Relaxed structures from a DFT study of Fe on Ga's site at the threading edge (a-type) dislocation in GaN (P63mc)

They can include metastable forms and reference structures, such as a clean host or a free molecule. Learned potentials proposed many of the starting structures, and made any amorphous part.

The defect in the dipole's cell (FeGa339N340, net moment 5 μB), relaxed in r2SCAN:
680
Lattice="27.1054 0 -0.0001 1.511 27.6512 -0.0001 0 0 10.3674" pbc="T T T"
Ga 4.121 4.735 0
Ga 7.867 4.752 0
Ga 17.973 9.805 0.001
Ga 21.074 9.772 0.001
Ga 14.909 9.943 0
Ga 24.165 9.852 0.002
Ga 27.194 10.047 0.001
Ga 11.895 10.132 0
Ga 19.518 12.54 0.001
Ga 22.578 12.566 0.003
Ga 16.494 12.689 0
Ga 25.586 12.769 0.001
Ga 13.502 12.898 -0.001
Ga 1.442 13.059 -0.001
Ga 10.527 13.126 0
Ga 4.451 13.267 -0.001
Ga 7.514 13.287 -0.001
Ga 21.031 15.256 0
Ga 24.012 15.472 0.002
Ga 26.976 15.77 0.002
Ga 12.082 15.865 0.002
Ga 2.893 15.975 0.002
Ga 9.047 16.016 0.002
Ga 5.968 16.057 0.002
Ga 22.389 18.123 0.005
Ga 16.75 18.414 0.003
Ga 25.316 18.48 0.006
Ga 13.706 18.607 0.003
Ga 1.264 18.684 0.004
Ga 10.626 18.747 0.003
Ga 4.375 18.796 0.002
Ga 7.507 18.816 0.002
Ga 23.222 21.143 0
Ga 26.501 21.335 -0.001
Ga 2.654 21.489 -0.001
Ga 9.119 21.541 0
Ga 5.892 21.557 0
Ga 21.033 23.701 0.004
Ga 17.528 23.898 0.003
Ga 24.547 23.919 0.004
Ga 27.948 24.102 0
Ga 4.197 24.243 -0.001
Ga 7.507 24.284 -0.001
Ga 15.941 26.662 0
Ga 26.141 26.667 0.001
Ga 2.443 26.842 0
Ga 12.555 26.837 -0.001
N 17.976 9.814 1.946
N 21.077 9.778 1.945
N 24.17 9.859 1.945
N 14.905 9.954 1.947
N 11.877 10.146 1.945
N 27.21 10.056 1.943
N 3.035 10.378 1.924
N 8.942 10.42 1.924
N 5.988 10.651 1.901
N 19.525 12.559 1.936
N 22.572 12.582 1.937
N 16.502 12.703 1.941
N 25.58 12.777 1.94
N 13.509 12.917 1.944
N 1.435 13.069 1.938
N 10.533 13.138 1.939
N 4.437 13.295 1.93
N 7.526 13.316 1.93
N 21.036 15.293 1.919
N 18.047 15.427 1.931
N 24.02 15.474 1.933
N 15.084 15.686 1.942
N 26.972 15.785 1.942
N 12.088 15.882 1.943
N 2.885 15.992 1.941
N 9.058 16.033 1.941
N 5.969 16.07 1.941
N 19.573 18.113 1.916
N 22.484 18.128 1.914
N 16.696 18.44 1.94
N 25.361 18.499 1.941
N 13.686 18.622 1.945
N 1.283 18.696 1.944
N 4.382 18.802 1.946
N 7.51 18.822 1.946
N 10.624 18.758 1.946
N 18.59 21.157 1.927
N 23.465 21.177 1.931
N 15.494 21.299 1.948
N 26.579 21.343 1.949
N 19.521 1.532 1.963
N 16.192 1.588 1.964
N 22.858 1.575 1.964
N 12.818 1.746 1.964
N 26.251 1.727 1.963
N 2.56 1.91 1.966
N 9.422 1.924 1.967
N 5.995 2.087 1.973
N 17.881 4.278 1.959
N 21.165 4.264 1.959
N 24.473 4.335 1.96
N 14.586 4.371 1.96
N 0.731 4.495 1.963
N 11.242 4.535 1.963
N 4.168 4.707 1.972
N 7.818 4.726 1.972
N 19.524 7.008 1.953
N 22.734 7.03 1.953
N 16.322 7.074 1.954
N 25.955 7.145 1.954
N 13.12 7.213 1.955
N 2.092 7.361 1.952
N 9.892 7.413 1.953
N 5.211 7.797 1.951
N 6.78 7.808 1.952
N 12.318 21.447 1.952
N 2.678 21.484 1.952
N 9.115 21.537 1.953
N 5.899 21.551 1.953
N 21.031 23.64 1.98
N 17.514 23.886 1.968
N 24.558 23.902 1.968
N 14.138 24.062 1.96
N 27.956 24.082 1.96
N 4.199 24.223 1.96
N 10.81 24.21 1.96
N 7.508 24.268 1.96
N 19.351 26.462 1.969
N 22.715 26.462 1.969
N 15.941 26.637 1.965
N 26.142 26.637 1.965
N 2.443 26.814 1.963
N 12.555 26.814 1.963
N 5.831 26.967 1.966
N 9.18 26.967 1.966
Ga 19.916 19.937 2.493
Ga 22.143 19.952 2.498
Ga 17.851 0.674 2.59
Ga 21.193 0.673 2.59
Ga 14.472 0.827 2.591
Ga 24.586 0.824 2.592
Ga 0.889 1 2.593
Ga 11.085 1.003 2.592
Ga 4.308 1.17 2.59
Ga 7.681 1.172 2.59
Ga 16.217 3.438 2.591
Ga 19.52 3.381 2.591
Ga 22.831 3.423 2.591
Ga 12.881 3.588 2.591
Ga 26.186 3.565 2.592
Ga 2.483 3.751 2.596
Ga 9.498 3.768 2.595
Ga 5.995 3.966 2.596
Ga 17.908 6.122 2.592
Ga 21.135 6.107 2.592
Ga 14.685 6.216 2.591
Ga 24.374 6.176 2.591
Ga 0.529 6.332 2.591
Ga 11.448 6.377 2.59
Ga 3.818 6.532 2.592
Ga 8.174 6.553 2.593
Ga 19.519 8.847 2.594
Ga 16.401 8.915 2.594
Ga 22.65 8.868 2.594
Ga 25.757 8.981 2.596
Ga 13.323 9.057 2.595
Ga 1.7 9.187 2.596
Ga 10.291 9.247 2.596
Ga 4.61 9.554 2.59
Ga 7.378 9.571 2.589
Ga 17.978 11.647 2.594
Ga 21.057 11.607 2.593
Ga 24.131 11.691 2.594
Ga 14.944 11.798 2.593
Ga 27.151 11.898 2.593
Ga 11.946 11.998 2.592
Ga 3.006 12.199 2.592
Ga 8.973 12.242 2.592
Ga 5.987 12.407 2.592
Ga 19.511 14.375 2.589
Ga 22.573 14.398 2.591
Ga 16.498 14.537 2.59
Ga 25.581 14.608 2.592
Ga 13.525 14.766 2.591
Ga 1.436 14.9 2.593
Ga 10.53 14.97 2.592
Ga 4.446 15.099 2.594
Ga 7.507 15.12 2.594
Ga 21.034 17.089 2.576
Ga 18.058 17.244 2.587
Ga 24.012 17.29 2.588
Ga 15.132 17.531 2.59
Ga 26.935 17.621 2.593
Ga 12.117 17.719 2.592
Ga 2.859 17.814 2.594
Ga 5.952 17.891 2.593
Ga 9.053 17.857 2.593
Ga 16.986 20.262 2.585
Ga 25.081 20.314 2.588
Ga 13.861 20.453 2.586
Ga 28.222 20.519 2.588
Ga 4.307 20.629 2.589
Ga 10.693 20.588 2.588
Ga 7.505 20.651 2.59
Ga 19.16 22.914 2.591
Ga 22.906 22.933 2.592
Ga 15.764 23.119 2.584
Ga 26.317 23.158 2.586
Ga 2.562 23.312 2.588
Ga 12.435 23.279 2.587
Ga 5.865 23.384 2.589
Ga 9.145 23.371 2.589
Ga 21.032 25.546 2.587
Ga 17.6 25.72 2.59
Ga 24.473 25.733 2.591
Ga 14.207 25.896 2.59
Ga 27.886 25.912 2.591
Ga 4.168 26.062 2.59
Ga 7.506 26.111 2.589
Ga 10.838 26.051 2.59
N 17.912 6.126 4.545
N 21.128 6.113 4.545
N 14.709 6.216 4.544
N 24.349 6.181 4.544
N 0.448 6.324 4.54
N 11.533 6.364 4.541
N 3.561 6.49 4.521
N 8.437 6.51 4.522
N 19.516 8.842 4.538
N 16.402 8.905 4.538
N 22.644 8.862 4.538
N 13.34 9.041 4.537
N 25.741 8.969 4.536
N 1.662 9.168 4.532
N 10.332 9.223 4.533
N 4.538 9.539 4.502
N 7.453 9.556 4.502
N 17.968 11.63 4.532
N 21.057 11.593 4.532
N 24.14 11.674 4.532
N 14.937 11.781 4.535
N 27.157 11.882 4.533
N 11.942 11.978 4.536
N 3.003 12.193 4.524
N 8.978 12.235 4.524
N 5.989 12.372 4.512
N 19.5 14.346 4.52
N 22.588 14.37 4.522
N 16.491 14.524 4.528
N 25.589 14.598 4.53
N 13.517 14.747 4.536
N 1.443 14.89 4.532
N 10.523 14.958 4.533
N 4.452 15.083 4.529
N 7.5 15.104 4.529
N 21.038 17.013 4.494
N 18.081 17.241 4.517
N 23.989 17.289 4.517
N 15.148 17.517 4.535
N 26.919 17.612 4.536
N 12.12 17.708 4.539
N 2.855 17.806 4.537
N 9.049 17.848 4.538
N 5.948 17.885 4.537
N 20.248 19.861 4.549
N 21.815 19.871 4.546
N 17.136 20.251 4.542
N 24.935 20.305 4.545
N 13.907 20.451 4.547
N 28.177 20.521 4.546
N 4.293 20.634 4.545
N 10.705 20.589 4.546
N 7.503 20.655 4.545
N 17.847 0.698 4.557
N 21.196 0.699 4.557
N 14.472 0.851 4.555
N 24.585 0.853 4.555
N 0.887 1.029 4.557
N 11.086 1.027 4.557
N 4.313 1.204 4.561
N 7.676 1.203 4.561
N 19.52 3.396 4.552
N 22.829 3.442 4.552
N 16.217 3.454 4.552
N 12.888 3.602 4.552
N 26.178 3.585 4.552
N 2.47 3.765 4.56
N 9.512 3.779 4.56
N 5.996 4.026 4.573
N 19.209 22.941 4.563
N 22.86 22.96 4.563
N 15.785 23.129 4.554
N 26.297 23.171 4.555
N 2.555 23.33 4.552
N 12.441 23.292 4.552
N 5.862 23.4 4.551
N 9.146 23.385 4.551
N 21.032 25.579 4.565
N 17.605 25.741 4.558
N 24.468 25.757 4.558
N 14.209 25.918 4.555
N 27.883 25.94 4.555
N 4.17 26.09 4.556
N 7.506 26.133 4.555
N 10.834 26.076 4.556
Ga 4.884 7.715 5.086
Ga 7.11 7.73 5.087
Ga 16.189 1.613 5.182
Ga 19.521 1.554 5.181
Ga 22.86 1.603 5.182
Ga 12.82 1.768 5.182
Ga 26.248 1.754 5.183
Ga 2.555 1.934 5.183
Ga 9.427 1.945 5.182
Ga 5.995 2.12 5.18
Ga 17.882 4.292 5.181
Ga 21.163 4.28 5.181
Ga 14.592 4.385 5.179
Ga 24.466 4.354 5.18
Ga 0.711 4.509 5.177
Ga 11.262 4.545 5.177
Ga 4.121 4.735 5.184
Ga 7.867 4.752 5.184
Ga 19.522 7.013 5.182
Ga 22.72 7.035 5.181
Ga 16.333 7.075 5.18
Ga 25.911 7.146 5.179
Ga 13.166 7.21 5.178
Ga 1.946 7.353 5.179
Ga 10.042 7.401 5.179
Ga 17.973 9.806 5.184
Ga 21.074 9.772 5.185
Ga 14.91 9.944 5.184
Ga 24.165 9.851 5.186
Ga 27.194 10.046 5.185
Ga 11.895 10.132 5.184
Ga 3.012 10.376 5.179
Ga 8.968 10.417 5.179
Ga 5.989 10.575 5.167
Ga 19.518 12.542 5.185
Ga 22.579 12.566 5.186
Ga 16.495 12.692 5.183
Ga 25.587 12.767 5.185
Ga 13.501 12.898 5.183
Ga 1.443 13.059 5.183
Ga 10.527 13.125 5.183
Ga 4.451 13.267 5.183
Ga 7.514 13.287 5.183
Ga 21.036 15.256 5.183
Ga 18.052 15.419 5.18
Ga 24.017 15.468 5.185
Ga 15.08 15.665 5.184
Ga 26.978 15.769 5.185
Ga 12.081 15.865 5.185
Ga 2.894 15.975 5.186
Ga 9.047 16.016 5.186
Ga 5.968 16.057 5.185
Ga 19.646 18.095 5.174
Ga 22.413 18.112 5.182
Ga 16.734 18.417 5.185
Ga 25.324 18.479 5.19
Ga 13.703 18.606 5.186
Ga 1.268 18.685 5.188
Ga 10.625 18.748 5.186
Ga 4.376 18.796 5.186
Ga 7.507 18.816 5.186
Ga 18.852 21.114 5.183
Ga 23.21 21.137 5.183
Ga 15.579 21.287 5.181
Ga 26.498 21.334 5.182
Ga 12.342 21.447 5.182
Ga 2.653 21.489 5.183
Ga 9.119 21.541 5.183
Ga 5.892 21.557 5.183
Ga 21.032 23.7 5.188
Ga 17.528 23.897 5.186
Ga 24.545 23.916 5.188
Ga 14.146 24.076 5.182
Ga 27.947 24.101 5.183
Ga 4.197 24.243 5.183
Ga 10.81 24.226 5.182
Ga 7.507 24.284 5.183
Ga 19.346 26.493 5.182
Ga 22.719 26.496 5.182
Ga 15.941 26.661 5.184
Ga 26.14 26.666 5.185
Ga 2.442 26.842 5.184
Ga 12.555 26.837 5.183
Ga 5.835 26.992 5.182
Ga 9.176 26.991 5.182
N 19.521 1.532 7.147
N 16.192 1.588 7.148
N 22.858 1.575 7.148
N 12.818 1.746 7.147
N 26.251 1.727 7.147
N 17.881 4.278 7.142
N 21.165 4.264 7.142
N 24.473 4.335 7.144
N 14.586 4.371 7.144
N 0.731 4.495 7.146
N 11.242 4.535 7.147
N 19.524 7.008 7.137
N 22.734 7.03 7.137
N 16.322 7.073 7.137
N 25.955 7.145 7.138
N 13.12 7.213 7.139
N 2.092 7.361 7.136
N 9.892 7.413 7.137
N 5.211 7.797 7.135
N 6.78 7.808 7.136
N 17.976 9.814 7.129
N 21.077 9.778 7.129
N 24.17 9.86 7.129
N 14.905 9.954 7.131
N 11.877 10.146 7.129
N 27.21 10.056 7.127
N 3.034 10.378 7.108
N 8.942 10.42 7.108
N 5.988 10.651 7.084
N 19.525 12.557 7.12
N 22.572 12.583 7.121
N 16.502 12.703 7.124
N 25.58 12.778 7.124
N 13.509 12.917 7.128
N 1.434 13.069 7.122
N 10.532 13.137 7.122
N 4.437 13.295 7.114
N 7.526 13.316 7.114
N 21.034 15.292 7.103
N 18.046 15.422 7.11
N 24.019 15.475 7.117
N 15.084 15.686 7.128
N 26.971 15.785 7.126
N 12.088 15.882 7.127
N 2.884 15.992 7.124
N 9.057 16.033 7.125
N 5.969 16.07 7.124
N 19.567 18.112 7.089
N 22.482 18.126 7.095
N 16.691 18.443 7.121
N 25.359 18.499 7.126
N 13.686 18.622 7.129
N 1.282 18.696 7.128
N 4.381 18.802 7.13
N 7.51 18.822 7.13
N 10.623 18.758 7.13
N 18.59 21.157 7.112
N 23.466 21.179 7.112
N 15.494 21.3 7.132
N 26.58 21.343 7.132
N 12.318 21.448 7.135
N 2.678 21.484 7.136
N 9.115 21.537 7.137
N 5.899 21.551 7.137
N 14.138 24.062 7.144
N 27.956 24.082 7.144
N 4.199 24.223 7.144
N 10.81 24.21 7.144
N 7.508 24.268 7.144
N 15.941 26.637 7.148
N 26.142 26.637 7.148
N 2.443 26.814 7.147
N 12.555 26.814 7.147
N 5.831 26.967 7.149
N 9.18 26.967 7.149
N 2.56 1.91 7.15
N 9.422 1.924 7.15
N 5.995 2.087 7.157
N 4.168 4.707 7.155
N 7.818 4.726 7.156
N 21.032 23.64 7.164
N 17.514 23.886 7.151
N 24.558 23.902 7.151
N 19.351 26.462 7.153
N 22.715 26.462 7.153
Ga 19.919 19.937 7.67
Ga 22.147 19.952 7.677
Ga 17.851 0.674 7.774
Ga 21.193 0.673 7.774
Ga 14.472 0.827 7.775
Ga 24.586 0.825 7.775
Ga 0.889 1 7.777
Ga 11.085 1.003 7.776
Ga 4.308 1.17 7.774
Ga 7.681 1.172 7.774
Ga 16.217 3.438 7.774
Ga 19.52 3.381 7.774
Ga 22.831 3.423 7.774
Ga 12.881 3.588 7.775
Ga 26.186 3.565 7.775
Ga 2.483 3.751 7.78
Ga 9.498 3.768 7.779
Ga 5.995 3.966 7.78
Ga 17.908 6.122 7.775
Ga 21.135 6.107 7.775
Ga 14.685 6.216 7.775
Ga 24.374 6.176 7.775
Ga 0.529 6.332 7.774
Ga 11.448 6.377 7.774
Ga 3.818 6.532 7.775
Ga 8.174 6.553 7.776
Ga 19.519 8.847 7.777
Ga 16.4 8.915 7.778
Ga 22.65 8.868 7.778
Ga 25.757 8.981 7.779
Ga 13.322 9.057 7.778
Ga 1.7 9.188 7.78
Ga 10.291 9.247 7.78
Ga 4.61 9.554 7.773
Ga 7.378 9.571 7.773
Ga 17.978 11.646 7.777
Ga 21.057 11.607 7.777
Ga 24.13 11.691 7.778
Ga 14.944 11.798 7.777
Ga 27.151 11.898 7.776
Ga 11.946 11.998 7.776
Ga 3.006 12.199 7.776
Ga 8.973 12.242 7.775
Ga 5.987 12.407 7.775
Ga 19.51 14.373 7.773
Ga 22.572 14.399 7.776
Ga 16.498 14.536 7.775
Ga 25.58 14.609 7.776
Ga 13.525 14.766 7.775
Ga 1.436 14.9 7.776
Ga 10.53 14.97 7.776
Ga 4.445 15.099 7.778
Ga 7.507 15.12 7.777
Ga 21.027 17.09 7.753
Ga 18.052 17.241 7.761
Ga 24.007 17.291 7.776
Ga 15.132 17.533 7.777
Ga 26.933 17.62 7.777
Ga 12.116 17.719 7.776
Ga 2.859 17.814 7.777
Ga 5.951 17.891 7.777
Ga 9.053 17.857 7.776
Ga 16.986 20.262 7.768
Ga 25.082 20.315 7.772
Ga 13.861 20.453 7.769
Ga 28.222 20.52 7.771
Ga 4.307 20.629 7.773
Ga 10.693 20.588 7.772
Ga 7.505 20.651 7.773
Ga 19.16 22.915 7.776
Ga 22.907 22.934 7.776
Ga 15.764 23.12 7.768
Ga 26.317 23.158 7.769
Ga 2.562 23.312 7.771
Ga 12.435 23.279 7.77
Ga 5.865 23.384 7.773
Ga 9.145 23.371 7.772
Ga 21.032 25.546 7.771
Ga 17.6 25.72 7.774
Ga 24.473 25.733 7.774
Ga 14.207 25.896 7.774
Ga 27.886 25.912 7.774
Ga 4.168 26.062 7.774
Ga 7.506 26.111 7.773
Ga 10.838 26.051 7.773
N 17.847 0.698 9.741
N 21.196 0.699 9.741
N 14.471 0.851 9.739
N 24.586 0.853 9.739
N 0.887 1.029 9.741
N 11.086 1.027 9.741
N 4.313 1.204 9.745
N 7.676 1.203 9.745
N 19.52 3.396 9.735
N 22.829 3.442 9.735
N 16.217 3.454 9.736
N 12.888 3.602 9.736
N 26.178 3.585 9.736
N 2.47 3.765 9.744
N 9.512 3.779 9.744
N 17.912 6.126 9.729
N 21.129 6.113 9.729
N 14.709 6.216 9.728
N 24.349 6.181 9.727
N 0.448 6.324 9.724
N 11.533 6.364 9.725
N 3.561 6.49 9.705
N 8.437 6.51 9.705
N 19.516 8.841 9.722
N 16.402 8.904 9.722
N 22.644 8.862 9.721
N 13.339 9.04 9.72
N 25.741 8.97 9.72
N 1.661 9.168 9.716
N 10.332 9.223 9.716
N 4.538 9.539 9.685
N 7.453 9.556 9.686
N 17.967 11.628 9.716
N 21.057 11.592 9.716
N 24.139 11.675 9.716
N 14.936 11.779 9.719
N 27.156 11.883 9.717
N 11.942 11.978 9.72
N 3.002 12.194 9.707
N 8.978 12.235 9.708
N 5.988 12.372 9.696
N 19.499 14.343 9.704
N 22.585 14.371 9.707
N 16.489 14.517 9.713
N 25.585 14.601 9.714
N 13.518 14.747 9.72
N 1.441 14.89 9.716
N 10.523 14.959 9.717
N 4.451 15.083 9.712
N 7.5 15.104 9.713
N 21.017 17.013 9.671
N 18.071 17.216 9.682
N 23.97 17.295 9.705
N 15.153 17.52 9.722
N 26.912 17.612 9.72
N 12.123 17.709 9.723
N 2.852 17.806 9.721
N 9.05 17.848 9.722
N 5.948 17.885 9.721
N 20.285 19.888 9.722
N 21.835 19.889 9.722
N 17.14 20.251 9.725
N 24.94 20.308 9.728
N 13.908 20.451 9.73
N 28.178 20.521 9.73
N 4.293 20.634 9.729
N 10.705 20.589 9.729
N 7.503 20.655 9.729
N 19.208 22.944 9.747
N 22.863 22.965 9.747
N 15.786 23.129 9.738
N 26.298 23.172 9.738
N 2.555 23.33 9.736
N 12.441 23.292 9.736
N 5.863 23.4 9.734
N 9.146 23.385 9.734
N 21.033 25.58 9.748
N 17.604 25.742 9.742
N 24.469 25.759 9.741
N 14.209 25.918 9.739
N 27.883 25.94 9.739
N 4.17 26.09 9.739
N 7.506 26.133 9.738
N 10.834 26.076 9.739
N 5.996 4.026 9.756
Ga 4.884 7.715 10.269
Ga 7.11 7.73 10.27
Ga 16.189 1.613 10.365
Ga 19.521 1.554 10.365
Ga 22.86 1.603 10.365
Ga 12.82 1.768 10.366
Ga 26.248 1.754 10.366
Ga 2.556 1.934 10.366
Ga 9.427 1.945 10.366
Ga 5.995 2.12 10.363
Ga 17.882 4.292 10.364
Ga 21.163 4.28 10.364
Ga 14.592 4.385 10.363
Ga 24.466 4.354 10.363
Ga 0.711 4.509 10.361
Ga 11.262 4.545 10.36
Ga 19.522 7.013 10.365
Ga 22.72 7.035 10.365
Ga 16.333 7.074 10.364
Ga 25.911 7.147 10.363
Ga 13.166 7.209 10.362
Ga 1.946 7.353 10.363
Ga 10.042 7.401 10.363
Ga 3.012 10.377 10.363
Ga 8.968 10.417 10.363
Ga 5.989 10.575 10.351
Ga 18.051 15.414 10.366
Ga 15.083 15.666 10.366
Fe 19.625 18.131 10.352
Ga 18.859 21.113 10.365
Ga 15.581 21.286 10.364
Ga 12.343 21.447 10.366
Ga 14.146 24.076 10.366
Ga 10.81 24.226 10.366
Ga 19.346 26.494 10.365
Ga 22.72 26.496 10.365
Ga 5.835 26.992 10.366
Ga 9.177 26.991 10.365
